Relaxed surfaces of Gd2MnIrB4 (P21/m)

Miller indices refer to the conventional cell with roughly a = 5.9 Å, b = 5.3 Å, c = 6.3 Å, beta = 90.2°. A slab's termination, or an adsorbate's site, needn't be the most stable one. Unless it was free, the lattice is the bulk crystal's, which may come from another functional.

A (101) slab (24 B, 12 Gd, 6 Ir and 6 Mn atoms, net moment 64.9 μB), relaxed in r2SCAN+rVV10:
48
Lattice="5.298 0 0 0 8.6686 0 0 0 27.2438" pbc="T T F"
Mn 3.973 0.131 7.716
Gd 1.324 1.565 7.745
Gd 3.973 5.706 7.728
B 0.491 3.933 8.663
B 2.158 3.933 8.663
B 0.463 7.954 8.781
B 2.186 7.954 8.781
Ir 3.973 2.701 9.085
Ir 1.324 5.938 9.304
B 3.08 0.67 9.651
B 4.867 0.67 9.651
B 3.127 4.65 10.014
B 4.82 4.65 10.014
Gd 3.973 7.057 10.661
Gd 1.324 2.732 10.827
Mn 1.324 8.493 10.83
Mn 3.973 4.206 12.048
Gd 3.973 1.229 12.092
Gd 1.324 5.637 12.155
B 0.462 8.018 12.887
B 2.187 8.018 12.887
B 0.453 3.363 13.227
B 2.196 3.363 13.227
Ir 3.973 6.735 13.581
Ir 1.324 1.301 13.663
B 3.102 4.673 14.017
B 4.845 4.673 14.017
B 3.111 0.017 14.357
B 4.836 0.017 14.357
Gd 3.973 2.399 15.089
Mn 1.324 3.83 15.196
Gd 1.324 6.807 15.152
Gd 3.973 5.304 16.416
Mn 3.973 8.211 16.414
Gd 1.324 0.978 16.583
B 0.478 3.386 17.23
B 2.171 3.386 17.23
B 0.431 7.366 17.592
B 2.218 7.366 17.592
Ir 3.973 2.098 17.94
Ir 1.324 5.335 18.159
B 3.112 0.082 18.463
B 4.835 0.082 18.463
B 3.14 4.103 18.581
B 4.807 4.103 18.581
Gd 1.324 2.33 19.515
Gd 3.973 6.471 19.499
Mn 1.324 7.905 19.527

A (10-1) slab (24 B, 12 Gd, 6 Ir and 6 Mn atoms, net moment 73.8 μB), relaxed in r2SCAN+rVV10:
48
Lattice="5.298 0 0 0 8.7248 0 0 0 27.2763" pbc="T T F"
Gd 3.973 7.271 7.732
Gd 1.324 2.851 7.786
Ir 3.973 4.44 8.012
B 0.491 0.344 8.701
B 2.158 0.344 8.701
B 0.462 5.21 8.841
B 2.187 5.21 8.841
Mn 3.973 1.574 9.183
Mn 1.324 7.179 9.292
B 3.081 3.613 9.744
B 4.866 3.613 9.744
B 3.111 8.381 9.994
B 4.836 8.381 9.994
Gd 1.324 1.575 10.843
Gd 3.973 6.009 10.765
Ir 1.324 4.462 10.893
Ir 3.973 0.22 12.023
Gd 3.973 3.11 12.148
Gd 1.324 7.414 12.202
B 0.451 5.025 12.943
B 2.198 5.025 12.943
B 0.463 1.02 13.257
B 2.186 1.02 13.257
Mn 1.324 3.093 13.565
Mn 3.973 6.26 13.711
B 3.112 8.334 14.019
B 4.835 8.334 14.019
B 3.1 4.329 14.334
B 4.847 4.329 14.334
Gd 3.973 1.939 15.075
Gd 1.324 6.244 15.128
Ir 1.324 0.409 15.254
Ir 3.973 4.891 16.383
Gd 3.973 7.778 16.433
Gd 1.324 3.345 16.512
B 0.462 0.972 17.283
B 2.187 0.972 17.283
B 0.432 5.74 17.532
B 2.217 5.74 17.532
Mn 3.973 2.175 17.984
Mn 1.324 7.78 18.094
B 3.111 4.144 18.435
B 4.836 4.144 18.435
B 3.14 0.285 18.576
B 4.807 0.285 18.576
Ir 1.324 4.913 19.264
Gd 1.324 2.082 19.544
Gd 3.973 6.503 19.491
